Relaxed structures: Na4InBr5

Films of Na4InBr5 were cut with (001), (100) or (110) faces. Each has the bulk's composition, and bare surfaces. Indices refer to the conventional cell of the ordered crystal (I4/m). On the cubic axes of the simpler crystal in which Na and In aren't told apart, (001) is of the type {100}, (100) is of the type {310} and (110) is of the type {210}. The in-plane lattice was held at the bulk's, and all atoms relaxed.

Na4InBr5 (I4/m), relaxed in PBEsol:
{"group": "I4/m", "cell": {"a": 9.58, "c": 6.119}, "sites": [["Br", "2b", 0, 0, 0.5], ["Br", "8h", 0.1093, 0.6838, 0], ["In", "2a", 0, 0, 0], ["Na", "8h", 0.1071, 0.698, 0.5]]}

Na4InBr5 (I4/m), relaxed in r2SCAN:
{"group": "I4/m", "cell": {"a": 9.653, "c": 6.167}, "sites": [["Br", "2b", 0, 0, 0.5], ["Br", "8h", 0.1109, 0.6821, 0], ["In", "2a", 0, 0, 0], ["Na", "8h", 0.1075, 0.6974, 0.5]]}

Na4InBr5 (I4/m), relaxed in r2SCAN+rVV10:
{"group": "I4/m", "cell": {"a": 9.567, "c": 6.11}, "sites": [["Br", "2b", 0, 0, 0.5], ["Br", "8h", 0.1106, 0.6816, 0], ["In", "2a", 0, 0, 0], ["Na", "8h", 0.1081, 0.6976, 0.5]]}

The (001) surface of Na4InBr5 (I4/m), 12.2 Å film, relaxed in HSE06:
40
Lattice="9.7235 0 0 0 9.7235 0 0 0 22.1789" pbc="T T F"
In 4.862 4.862 6.108
Br 0 0 6.478
Br 5.928 1.784 6.546
Br 1.784 3.796 6.546
Br 7.939 5.928 6.546
Br 3.796 7.939 6.546
Na 2.905 1.02 6.698
Na 8.703 2.905 6.698
Na 1.02 6.818 6.698
Na 6.818 8.703 6.698
Br 4.862 4.862 9.161
Na 5.873 1.95 9.502
Na 1.95 3.85 9.502
Na 7.774 5.873 9.502
Na 3.85 7.774 9.502
In 0 0 9.636
Br 3.063 1.073 9.633
Br 8.651 3.063 9.633
Br 1.073 6.66 9.633
Br 6.66 8.651 9.633
Br 5.934 1.799 12.546
Br 1.799 3.789 12.546
In 4.862 4.862 12.543
Br 7.925 5.934 12.546
Br 3.789 7.925 12.546
Na 2.912 1.012 12.676
Na 8.712 2.912 12.676
Na 1.012 6.811 12.676
Na 6.811 8.712 12.676
Br 0 0 13.018
Na 5.882 1.956 15.481
Na 1.956 3.842 15.481
Na 7.767 5.882 15.481
Na 3.842 7.767 15.481
Br 3.078 1.066 15.633
Br 8.657 3.078 15.633
Br 1.066 6.646 15.633
Br 6.646 8.657 15.633
Br 4.862 4.862 15.701
In 0 0 16.071

The (001) surface of Na4InBr5 (I4/m), 12.2 Å film, relaxed in PBEsol:
40
Lattice="9.5803 0 0 0 9.5803 0 0 0 22.1789" pbc="T T F"
In 4.79 4.79 6.206
Br 0 0 6.552
Br 5.819 1.772 6.6
Br 1.772 3.761 6.6
Br 7.808 5.819 6.6
Br 3.761 7.808 6.6
Na 2.865 1.013 6.741
Na 8.567 2.865 6.741
Na 1.013 6.716 6.741
Na 6.716 8.567 6.741
Br 4.79 4.79 9.209
Na 5.795 1.921 9.53
Na 1.921 3.786 9.53
Na 7.66 5.795 9.53
Na 3.786 7.66 9.53
In 0 0 9.67
Br 3.008 1.037 9.654
Br 8.543 3.008 9.654
Br 1.037 6.572 9.654
Br 6.572 8.543 9.654
Br 5.827 1.782 12.525
Br 1.782 3.753 12.525
In 4.79 4.79 12.509
Br 7.798 5.827 12.525
Br 3.753 7.798 12.525
Na 2.869 1.004 12.649
Na 8.576 2.869 12.649
Na 1.004 6.711 12.649
Na 6.711 8.576 12.649
Br 0 0 12.97
Na 5.803 1.926 15.438
Na 1.926 3.777 15.438
Na 7.655 5.803 15.438
Na 3.777 7.655 15.438
Br 3.018 1.029 15.579
Br 8.551 3.018 15.579
Br 4.79 4.79 15.627
Br 1.029 6.562 15.579
Br 6.562 8.551 15.579
In 0 0 15.972

The (001) surface of Na4InBr5 (I4/m), 12.2 Å film, relaxed in r2SCAN:
40
Lattice="9.6529 0 0 0 9.6529 0 0 0 22.1789" pbc="T T F"
In 4.826 4.826 6.1
Br 0 0 6.551
Br 5.877 1.773 6.584
Br 1.773 3.776 6.584
Br 7.88 5.877 6.584
Br 3.776 7.88 6.584
Na 2.892 1.022 6.725
Na 8.631 2.892 6.725
Na 1.022 6.761 6.725
Na 6.761 8.631 6.725
Br 4.826 4.826 9.12
Na 5.837 1.94 9.521
Na 1.94 3.816 9.521
Na 7.713 5.837 9.521
Na 3.816 7.713 9.521
Br 3.045 1.059 9.645
Br 8.594 3.045 9.645
Br 1.059 6.608 9.645
Br 6.608 8.594 9.645
In 0 0 9.673
Br 5.885 1.782 12.534
Br 1.782 3.768 12.534
In 4.826 4.826 12.506
Br 7.871 5.885 12.534
Br 3.768 7.871 12.534
Na 2.887 1.01 12.658
Na 8.643 2.887 12.658
Na 1.01 6.766 12.658
Na 6.766 8.643 12.658
Br 0 0 13.059
Na 5.848 1.934 15.454
Na 1.934 3.805 15.454
Na 7.719 5.848 15.454
Na 3.805 7.719 15.454
Br 3.054 1.05 15.595
Br 8.603 3.054 15.595
Br 4.826 4.826 15.628
Br 1.05 6.599 15.595
Br 6.599 8.603 15.595
In 0 0 16.079

The (001) surface of Na4InBr5 (I4/m), 12.2 Å film, relaxed in r2SCAN+rVV10:
40
Lattice="9.567 0 0 0 9.567 0 0 0 22.1789" pbc="T T F"
In 4.784 4.784 6.105
Br 0 0 6.595
Br 5.818 1.758 6.616
Br 1.758 3.749 6.616
Br 7.809 5.818 6.616
Br 3.749 7.809 6.616
Na 2.865 1.017 6.748
Na 8.55 2.865 6.748
Na 1.017 6.702 6.748
Na 6.702 8.55 6.748
Br 4.784 4.784 9.12
Na 5.79 1.925 9.536
Na 1.925 3.777 9.536
Na 7.642 5.79 9.536
Na 3.777 7.642 9.536
In 0 0 9.711
Br 3.023 1.046 9.657
Br 8.521 3.023 9.657
Br 1.046 6.544 9.657
Br 6.544 8.521 9.657
Br 5.829 1.761 12.522
Br 1.761 3.738 12.522
In 4.784 4.784 12.468
Br 7.806 5.829 12.522
Br 3.738 7.806 12.522
Na 2.858 1.007 12.643
Na 8.56 2.858 12.643
Na 1.007 6.709 12.643
Na 6.709 8.56 12.643
Br 0 0 13.059
Na 5.801 1.918 15.431
Na 1.918 3.766 15.431
Na 7.649 5.801 15.431
Na 3.766 7.649 15.431
Br 3.025 1.034 15.563
Br 8.533 3.025 15.563
Br 4.784 4.784 15.584
Br 1.034 6.542 15.563
Br 6.542 8.533 15.563
In 0 0 16.074

The (100) surface of Na4InBr5 (I4/m), 14.4 Å film, relaxed in HSE06:
30
Lattice="9.7235 0 0 0 6.2204 0 0 0 26.3737" pbc="T T F"
Br 8.766 0 6.568
Na 8.828 3.11 6.798
Br 1.855 3.11 7.38
Na 1.808 0 7.466
In 4.867 3.11 8.071
Br 4.679 0 8.433
Na 7.714 0 9.309
Br 7.889 3.11 9.506
Br 1.007 0 10.186
Na 1.026 3.11 10.295
Na 3.817 0 11.249
Br 3.871 3.11 11.209
Br 6.619 0 12.154
Na 6.745 3.11 12.247
In 0 0 13.187
Br 0 3.11 13.187
Na 2.978 3.11 14.127
Br 3.104 0 14.22
Na 5.907 0 15.125
Br 5.852 3.11 15.165
Na 8.697 3.11 16.079
Br 8.717 0 16.187
Br 1.834 3.11 16.868
Na 2.009 0 17.065
Br 5.044 0 17.941
In 4.857 3.11 18.302
Na 7.916 0 18.907
Br 7.868 3.11 18.993
Na 0.896 3.11 19.575
Br 0.958 0 19.806

The (100) surface of Na4InBr5 (I4/m), 14.4 Å film, relaxed in PBEsol:
30
Lattice="9.5803 0 0 0 6.1193 0 0 0 26.3737" pbc="T T F"
Br 8.61 0 6.634
Na 8.647 3.06 6.848
Na 1.785 0 7.51
Br 1.82 3.06 7.454
In 4.79 3.06 8.196
Br 4.616 0 8.508
Na 7.585 0 9.358
Br 7.745 3.06 9.561
Br 0.967 0 10.224
Na 0.999 3.06 10.318
Br 3.83 3.06 11.208
Na 3.742 0 11.278
Br 6.532 0 12.186
Na 6.661 3.06 12.278
In 0 0 13.187
Br 0 3.06 13.187
Na 2.919 3.06 14.095
Br 3.048 0 14.188
Na 5.838 0 15.095
Br 5.75 3.06 15.166
Br 8.614 0 16.149
Na 8.581 3.06 16.056
Br 1.835 3.06 16.813
Na 1.995 0 17.016
Br 4.965 0 17.866
In 4.79 3.06 18.178
Na 7.795 0 18.864
Br 7.76 3.06 18.92
Na 0.934 3.06 19.526
Br 0.97 0 19.739

The (100) surface of Na4InBr5 (I4/m), 14.4 Å film, relaxed in r2SCAN:
30
Lattice="9.6529 0 0 0 6.1666 0 0 0 26.3737" pbc="T T F"
Br 8.675 0 6.621
Na 8.721 3.083 6.84
Br 1.836 3.083 7.433
Na 1.798 0 7.489
In 4.854 3.083 8.058
Br 4.651 0 8.483
Na 7.649 0 9.359
Br 7.818 3.083 9.559
Br 0.989 0 10.2
Na 1.014 3.083 10.318
Br 3.859 3.083 11.185
Na 3.776 0 11.265
Br 6.565 0 12.179
Na 6.693 3.083 12.277
In 0 0 13.187
Br 0 3.083 13.187
Na 2.96 3.083 14.097
Br 3.088 0 14.195
Na 5.877 0 15.109
Br 5.794 3.083 15.189
Na 8.639 3.083 16.056
Br 8.664 0 16.174
Br 1.834 3.083 16.815
Na 2.004 0 17.015
Br 5.002 0 17.891
In 4.799 3.083 18.316
Na 7.855 0 18.885
Br 7.816 3.083 18.941
Na 0.932 3.083 19.533
Br 0.978 0 19.753

The (100) surface of Na4InBr5 (I4/m), 14.4 Å film, relaxed in r2SCAN+rVV10:
30
Lattice="9.567 0 0 0 6.1096 0 0 0 26.3737" pbc="T T F"
Br 8.579 0 6.674
Na 8.622 3.055 6.883
Na 1.791 0 7.513
Br 1.826 3.055 7.479
In 4.845 3.055 8.063
Br 4.623 0 8.524
Na 7.583 0 9.407
Br 7.744 3.055 9.605
Br 0.979 0 10.215
Na 1.013 3.055 10.339
Br 3.835 3.055 11.188
Na 3.736 0 11.281
Br 6.503 0 12.195
Na 6.63 3.055 12.303
In 0 0 13.187
Br 0 3.055 13.187
Na 2.937 3.055 14.071
Br 3.064 0 14.178
Na 5.831 0 15.093
Br 5.732 3.055 15.186
Na 8.554 3.055 16.035
Br 8.588 0 16.159
Br 1.823 3.055 16.768
Na 1.984 0 16.967
Br 4.944 0 17.849
In 4.722 3.055 18.311
Na 7.776 0 18.86
Br 7.741 3.055 18.894
Na 0.945 3.055 19.49
Br 0.988 0 19.7

The (110) surface of Na4InBr5 (I4/m), 13.5 Å film, relaxed in HSE06:
20
Lattice="7.5463 -0.0044 0 -2.5604 5.669 0 0 0 25.5395" pbc="T T F"
Br 4.798 2.167 6.36
Na 3.615 5.045 6.68
Br 1.399 4.045 8.044
Na 2.712 1.225 8.092
Br 0.178 0.08 9.005
In 6.224 2.811 9.137
Br 3.583 1.618 10.824
Na 2.321 4.461 10.771
Na 1.228 0.555 12.153
Br -0.027 3.4 12.315
Br 3.733 5.099 13.224
Na 5.038 2.275 13.387
Br 2.683 1.212 14.716
Na 1.384 4.038 14.768
In 0.042 0.019 16.403
Br 6.088 2.75 16.534
Na 3.555 1.605 17.448
Br 2.307 4.454 17.496
Na 0.09 3.454 18.859
Br 1.468 0.663 19.179

The (110) surface of Na4InBr5 (I4/m), 13.5 Å film, relaxed in PBEsol:
20
Lattice="7.4332 -0.0001 0 -2.5188 5.5769 0 0 0 25.5395" pbc="T T F"
Br 4.773 2.156 6.465
Na 3.606 4.986 6.789
Br 1.362 3.972 8.086
Na 2.675 1.208 8.164
Br 0.152 0.069 9.189
In 6.138 2.772 9.237
Na 2.36 4.423 10.773
Br 3.573 1.614 10.86
Na 1.193 0.539 12.123
Br -0.016 3.35 12.26
Br 3.671 5.015 13.28
Na 4.981 2.249 13.416
Br 2.601 1.175 14.68
Na 1.296 3.942 14.766
In 0.036 0.016 16.302
Br 6.022 2.72 16.351
Na 3.499 1.58 17.375
Br 2.293 4.393 17.453
Na 0.05 3.38 18.75
Br 1.401 0.633 19.074

The (110) surface of Na4InBr5 (I4/m), 13.5 Å film, relaxed in r2SCAN:
20
Lattice="7.4898 -0.0005 0 -2.5382 5.62 0 0 0 25.5395" pbc="T T F"
Br 4.781 2.159 6.405
Na 3.611 5.014 6.722
Na 2.682 1.211 8.128
Br 1.378 4.005 8.056
Br 0.149 0.067 9.108
In 6.173 2.788 9.194
Br 3.561 1.608 10.842
Na 2.342 4.441 10.764
Na 1.206 0.544 12.143
Br -0.015 3.376 12.297
Br 3.698 5.053 13.242
Na 5.015 2.265 13.397
Br 2.66 1.201 14.698
Na 1.34 3.988 14.775
In 0.047 0.021 16.345
Br 6.071 2.742 16.431
Na 3.539 1.598 17.411
Br 2.305 4.424 17.484
Na 0.072 3.416 18.817
Br 1.44 0.65 19.134

The (110) surface of Na4InBr5 (I4/m), 13.5 Å film, relaxed in r2SCAN+rVV10:
20
Lattice="7.4226 0.0005 0 -2.5148 5.5681 0 0 0 25.5395" pbc="T T F"
Br 4.752 2.146 6.45
Na 3.597 4.977 6.76
Br 1.36 3.966 8.076
Na 2.65 1.197 8.156
Br 0.131 0.059 9.187
In 6.114 2.761 9.252
Na 2.343 4.41 10.762
Br 3.528 1.593 10.858
Na 1.187 0.536 12.144
Br -0.007 3.349 12.291
Br 3.658 5.004 13.248
Na 4.979 2.249 13.395
Br 2.638 1.191 14.681
Na 1.307 3.942 14.778
In 0.051 0.023 16.287
Br 6.034 2.725 16.353
Na 3.515 1.588 17.383
Br 2.29 4.386 17.463
Na 0.053 3.376 18.779
Br 1.413 0.638 19.09
